Relaxed surfaces of Sb4Te2Se (R-3m)

Miller indices refer to the conventional cell with roughly a = 4.3 Å, c = 83.9 Å. A slab's termination, or an adsorbate's site, needn't be the most stable one. Unless it was free, the lattice is the bulk crystal's, which may come from another functional.

A (0001) slab (8 Sb, 2 Se and 4 Te atoms), relaxed in r2SCAN+rVV10:
14
Lattice="4.2361 0 0 -2.118 3.6686 0 0 0 39.1755" pbc="T T F"
Te 0 0 7.16
Sb 2.118 1.223 8.858
Se 0 2.446 10.635
Sb 0 0 12.384
Te 2.118 1.223 14.11
Sb 0 2.446 16.84
Sb 0 0 18.389
Sb 2.118 1.223 20.787
Sb 0 2.446 22.335
Te 0 0 25.066
Sb 2.118 1.223 26.791
Se 0 2.446 28.541
Sb 0 0 30.318
Te 2.118 1.223 32.016
